Relaxed structures: P-3m1 MgCl2(0001) on R-3m KBiS2(10-11)

11 cells of MgCl2(0001) on 4 of KBiS2(10-11), with [14-50] along [2-31-1]; the film is strained by +1.1% and −2.8% in the plane and +0.8% along its normal. The learned potential PET-MAD placed the film on the substrate, for up to three pairs of terminations. DFT then relaxed up to 6 Å on each side of the interface, with the rest of the substrate held and the rest of the film rigid, and the same atoms of each slab alone.

The interface (24 Bi, 88 Cl, 24 K, 44 Mg and 48 S atoms), relaxed in r2SCAN+rVV10:
228
Lattice="-6.1618 -7.4497 0 10.2697 -7.4497 0 0 0 57.6" pbc="T T F"
Bi 4.069 -13.939 6.994
Bi 2.015 -6.49 6.994
S -4.196 -5.127 7.621
S 4.02 -5.127 7.621
S 2.149 -12.481 7.67
S 0.095 -5.032 7.67
K -0.075 -10.338 8.233
K -2.129 -2.888 8.233
K 4.185 -10.262 8.491
K 2.131 -2.813 8.491
S 2.015 -8.039 9.091
S -0.039 -0.59 9.091
S -2.03 -8.038 9.389
S 6.185 -8.038 9.389
Bi -4.001 -6.314 10.189
Bi -0.094 -6.293 10.207
Bi 4.215 -6.314 10.189
Bi 8.122 -6.293 10.207
S -2.07 -4.527 11.034
S 6.146 -4.527 11.034
S 4.113 -11.992 11.177
S 2.059 -4.542 11.177
K 2.059 -9.718 11.929
K 0.005 -2.269 11.929
K -2.057 -9.73 11.996
K 6.159 -9.73 11.996
S -4.108 -7.45 12.807
S 0 -7.45 12.807
S 4.108 -7.45 12.807
S 8.216 -7.45 12.807
Bi 4.108 -13.156 13.727
Bi -2.054 -5.707 13.727
Bi 2.054 -5.707 13.727
Bi 6.162 -5.707 13.727
S 2.054 -11.413 14.647
S 6.162 -11.413 14.647
S 0 -3.964 14.647
S 4.108 -3.964 14.647
K 0 -9.149 15.483
K 4.108 -9.149 15.483
K 8.216 -9.149 15.483
K 2.054 -1.699 15.483
S 4.108 -14.334 16.319
S -2.054 -6.884 16.319
S 2.054 -6.884 16.319
S 6.162 -6.884 16.319
Bi 2.054 -12.59 17.239
Bi -4.108 -5.141 17.239
Bi 0 -5.141 17.239
Bi 4.108 -5.141 17.239
S 0 -10.847 18.159
S 4.108 -10.847 18.159
S -2.054 -3.397 18.159
S 2.054 -3.397 18.159
K -2.054 -8.582 18.995
K 2.054 -8.582 18.995
K 6.162 -8.582 18.995
K 0 -1.133 18.995
S -4.108 -6.318 19.831
S 0 -6.318 19.831
S 4.108 -6.318 19.831
S 8.216 -6.318 19.831
Bi 4.108 -12.024 20.751
Bi -2.054 -4.574 20.751
Bi 2.054 -4.574 20.751
Bi 6.162 -4.574 20.751
S -2.054 -10.281 21.671
S 2.054 -10.281 21.671
S 6.162 -10.281 21.671
S 0 -2.831 21.671
K -4.11 -8.003 22.526
K 0.006 -8.005 22.486
K 4.098 -8.01 22.536
K 8.224 -8.008 22.483
S 4.104 -13.19 23.289
S 2.047 -5.738 23.293
S -2.041 -5.759 23.444
S 6.173 -5.769 23.425
Bi 4.214 -3.998 24.239
Bi 1.933 -11.435 24.257
Bi 6.257 -11.447 24.254
Bi -0.11 -3.976 24.263
S -0.022 -9.706 25.084
S 8.19 -9.709 25.08
S 4.127 -9.697 25.307
S 2.108 -2.228 25.27
K 1.975 -7.468 26
K 10.196 -7.488 25.981
K 6.228 -7.454 26.246
K -1.969 -7.406 26.257
S 2.106 -12.649 26.815
S -4.22 -5.262 26.793
S 4.032 -5.265 26.773
S 0.101 -5.132 26.851
Bi 4.1 -11.244 27.396
Bi 2.131 -3.744 27.377
Cl 4.022 -13.069 30.341
Cl 1.771 -10.33 30.307
Cl 8.87 -8.995 30.344
Cl -4.025 -8.327 30.338
Cl -0.479 -7.63 30.324
Cl 3.05 -6.962 30.321
Cl 6.617 -6.292 30.305
Cl 4.365 -3.562 30.34
Cl 5.341 -9.645 30.355
Cl -2.71 -4.917 30.354
Cl 0.817 -4.255 30.431
Mg 2.062 -12.378 31.673
Mg 5.635 -11.706 31.731
Mg -0.174 -9.671 31.698
Mg 3.374 -8.988 31.715
Mg 6.939 -8.293 31.732
Mg -2.411 -6.951 31.716
Mg 4.684 -5.612 31.681
Mg 0.204 -0.201 31.735
Mg 1.133 -6.299 31.753
Mg -1.128 -3.578 31.759
Mg 2.451 -2.899 31.773
Cl 0.139 -11.708 33.07
Cl 3.678 -11.03 33.078
Cl 7.221 -10.335 33.126
Cl -2.097 -8.987 33.106
Cl 1.436 -8.336 33.102
Cl 4.983 -7.632 33.092
Cl 8.537 -6.945 33.097
Cl -4.348 -6.295 33.109
Cl -0.808 -5.627 33.131
Cl 2.77 -4.951 33.117
Cl 0.504 -2.215 33.134
Cl 3.952 -13.081 36.207
Cl 1.711 -10.372 36.207
Cl 5.259 -9.695 36.207
Cl 8.807 -9.018 36.207
Cl -4.077 -8.34 36.207
Cl -0.529 -7.663 36.207
Cl 3.018 -6.986 36.207
Cl 6.566 -6.309 36.207
Cl -2.77 -4.954 36.207
Cl 0.778 -4.277 36.207
Cl 4.325 -3.6 36.207
Mg 2.015 -12.407 37.584
Mg 5.563 -11.73 37.584
Mg -0.226 -9.698 37.584
Mg 3.322 -9.021 37.584
Mg 6.87 -8.344 37.584
Mg -2.466 -6.989 37.584
Mg 1.081 -6.312 37.584
Mg 4.629 -5.635 37.584
Mg -1.159 -3.603 37.584
Mg 2.389 -2.926 37.584
Mg 0.148 -0.217 37.584
Cl 0.078 -11.733 38.961
Cl 3.625 -11.056 38.961
Cl 7.173 -10.379 38.961
Cl -2.163 -9.025 38.961
Cl 1.385 -8.347 38.961
Cl 4.933 -7.67 38.961
Cl 8.48 -6.993 38.961
Cl -4.404 -6.316 38.961
Cl -0.856 -5.638 38.961
Cl 2.692 -4.961 38.961
Cl 0.451 -2.252 38.961
Cl 3.952 -13.081 42.097
Cl 1.711 -10.372 42.097
Cl 5.259 -9.695 42.097
Cl 8.807 -9.018 42.097
Cl -4.077 -8.34 42.097
Cl -0.529 -7.663 42.097
Cl 3.018 -6.986 42.097
Cl 6.566 -6.309 42.097
Cl -2.77 -4.954 42.097
Cl 0.778 -4.277 42.097
Cl 4.325 -3.6 42.097
Mg 2.015 -12.407 43.474
Mg 5.563 -11.73 43.474
Mg -0.226 -9.698 43.474
Mg 3.322 -9.021 43.474
Mg 6.87 -8.344 43.474
Mg -2.466 -6.989 43.474
Mg 1.081 -6.312 43.474
Mg 4.629 -5.635 43.474
Mg -1.159 -3.603 43.474
Mg 2.389 -2.926 43.474
Mg 0.148 -0.217 43.474
Cl 0.078 -11.733 44.85
Cl 3.625 -11.056 44.85
Cl 7.173 -10.379 44.85
Cl -2.163 -9.025 44.85
Cl 1.385 -8.347 44.85
Cl 4.933 -7.67 44.85
Cl 8.48 -6.993 44.85
Cl -4.404 -6.316 44.85
Cl -0.856 -5.638 44.85
Cl 2.692 -4.961 44.85
Cl 0.451 -2.252 44.85
Cl 3.896 -13.113 47.921
Cl 1.656 -10.404 47.921
Cl 5.203 -9.726 47.921
Cl 8.751 -9.049 47.921
Cl -4.133 -8.372 47.921
Cl -0.585 -7.695 47.921
Cl 2.963 -7.017 47.921
Cl 6.51 -6.34 47.921
Cl -2.826 -4.986 47.921
Cl 0.722 -4.308 47.921
Cl 4.27 -3.631 47.921
Mg 1.958 -12.438 49.296
Mg 5.506 -11.761 49.296
Mg -0.283 -9.729 49.296
Mg 3.265 -9.052 49.296
Mg 6.813 -8.375 49.296
Mg -2.523 -7.02 49.296
Mg 1.024 -6.343 49.296
Mg 4.572 -5.666 49.296
Mg -1.216 -3.634 49.296
Mg 2.331 -2.957 49.296
Mg 0.091 -0.248 49.296
Cl 0.024 -11.765 50.68
Cl 3.571 -11.088 50.68
Cl 7.119 -10.41 50.68
Cl -2.217 -9.056 50.68
Cl 1.331 -8.379 50.68
Cl 4.878 -7.702 50.68
Cl 8.426 -7.024 50.68
Cl -4.458 -6.347 50.68
Cl -0.91 -5.67 50.68
Cl 2.638 -4.992 50.68
Cl 0.397 -2.284 50.68

The strained slab of P-3m1 MgCl2(0001) alone (88 Cl and 44 Mg atoms), relaxed in r2SCAN+rVV10:
132
Lattice="-6.1618 -7.4497 0 10.2697 -7.4497 0 0 0 33.6" pbc="T T F"
Cl 4.01 -13.039 6.641
Cl 1.769 -10.33 6.64
Cl 5.317 -9.653 6.64
Cl 8.864 -8.977 6.641
Cl -4.019 -8.299 6.641
Cl -0.472 -7.622 6.641
Cl 3.076 -6.944 6.641
Cl 6.623 -6.265 6.642
Cl -2.712 -4.913 6.64
Cl 0.835 -4.235 6.641
Cl 4.383 -3.558 6.641
Mg 2.074 -12.363 8.028
Mg 5.622 -11.686 8.027
Mg -0.167 -9.655 8.028
Mg 3.38 -8.978 8.027
Mg 6.927 -8.3 8.027
Mg -2.408 -6.947 8.027
Mg 1.139 -6.268 8.029
Mg 4.687 -5.591 8.028
Mg -1.1 -3.559 8.026
Mg 2.447 -2.883 8.028
Mg 0.206 -0.173 8.027
Cl 0.138 -11.692 9.404
Cl 3.687 -11.015 9.404
Cl 7.234 -10.336 9.403
Cl -2.104 -8.984 9.404
Cl 1.445 -8.306 9.405
Cl 4.992 -7.628 9.404
Cl 8.54 -6.951 9.403
Cl -4.343 -6.273 9.405
Cl -0.795 -5.597 9.403
Cl 2.752 -4.92 9.405
Cl 0.511 -2.21 9.403
Cl 3.955 -13.077 12.487
Cl 1.714 -10.368 12.487
Cl 5.262 -9.691 12.487
Cl 8.81 -9.013 12.487
Cl -4.074 -8.336 12.487
Cl -0.527 -7.659 12.487
Cl 3.021 -6.982 12.487
Cl 6.569 -6.304 12.487
Cl -2.767 -4.95 12.487
Cl 0.781 -4.273 12.487
Cl 4.328 -3.595 12.487
Mg 2.018 -12.403 13.865
Mg 5.566 -11.726 13.865
Mg -0.223 -9.694 13.865
Mg 3.325 -9.017 13.865
Mg 6.873 -8.339 13.865
Mg -2.463 -6.985 13.865
Mg 1.084 -6.308 13.865
Mg 4.632 -5.631 13.865
Mg -1.156 -3.599 13.865
Mg 2.391 -2.922 13.865
Mg 0.151 -0.212 13.865
Cl 0.081 -11.729 15.241
Cl 3.628 -11.052 15.241
Cl 7.176 -10.375 15.241
Cl -2.16 -9.02 15.241
Cl 1.388 -8.343 15.241
Cl 4.935 -7.666 15.241
Cl 8.483 -6.989 15.241
Cl -4.401 -6.311 15.241
Cl -0.853 -5.634 15.241
Cl 2.695 -4.957 15.241
Cl 0.454 -2.248 15.241
Cl 3.955 -13.077 18.377
Cl 1.714 -10.368 18.377
Cl 5.262 -9.691 18.377
Cl 8.81 -9.013 18.377
Cl -4.074 -8.336 18.377
Cl -0.527 -7.659 18.377
Cl 3.021 -6.982 18.377
Cl 6.569 -6.304 18.377
Cl -2.767 -4.95 18.377
Cl 0.781 -4.273 18.377
Cl 4.328 -3.595 18.377
Mg 2.018 -12.403 19.754
Mg 5.566 -11.726 19.754
Mg -0.223 -9.694 19.754
Mg 3.325 -9.017 19.754
Mg 6.873 -8.339 19.754
Mg -2.463 -6.985 19.754
Mg 1.084 -6.308 19.754
Mg 4.632 -5.631 19.754
Mg -1.156 -3.599 19.754
Mg 2.391 -2.922 19.754
Mg 0.151 -0.212 19.754
Cl 0.081 -11.729 21.131
Cl 3.628 -11.052 21.131
Cl 7.176 -10.375 21.131
Cl -2.16 -9.02 21.131
Cl 1.388 -8.343 21.131
Cl 4.935 -7.666 21.131
Cl 8.483 -6.989 21.131
Cl -4.401 -6.311 21.131
Cl -0.853 -5.634 21.131
Cl 2.695 -4.957 21.131
Cl 0.454 -2.248 21.131
Cl 3.899 -13.108 24.201
Cl 1.658 -10.399 24.201
Cl 5.206 -9.722 24.201
Cl 8.754 -9.045 24.201
Cl -4.13 -8.368 24.201
Cl -0.582 -7.69 24.201
Cl 2.965 -7.013 24.201
Cl 6.513 -6.336 24.201
Cl -2.823 -4.981 24.201
Cl 0.725 -4.304 24.201
Cl 4.272 -3.627 24.201
Mg 1.961 -12.434 25.576
Mg 5.509 -11.757 25.576
Mg -0.28 -9.725 25.576
Mg 3.268 -9.048 25.576
Mg 6.816 -8.371 25.576
Mg -2.521 -7.016 25.576
Mg 1.027 -6.339 25.576
Mg 4.575 -5.662 25.576
Mg -1.213 -3.63 25.576
Mg 2.334 -2.953 25.576
Mg 0.094 -0.244 25.576
Cl 0.027 -11.761 26.96
Cl 3.574 -11.084 26.96
Cl 7.122 -10.406 26.96
Cl -2.214 -9.052 26.96
Cl 1.334 -8.375 26.96
Cl 4.881 -7.697 26.96
Cl 8.429 -7.02 26.96
Cl -4.455 -6.343 26.96
Cl -0.907 -5.666 26.96
Cl 2.641 -4.988 26.96
Cl 0.4 -2.279 26.96
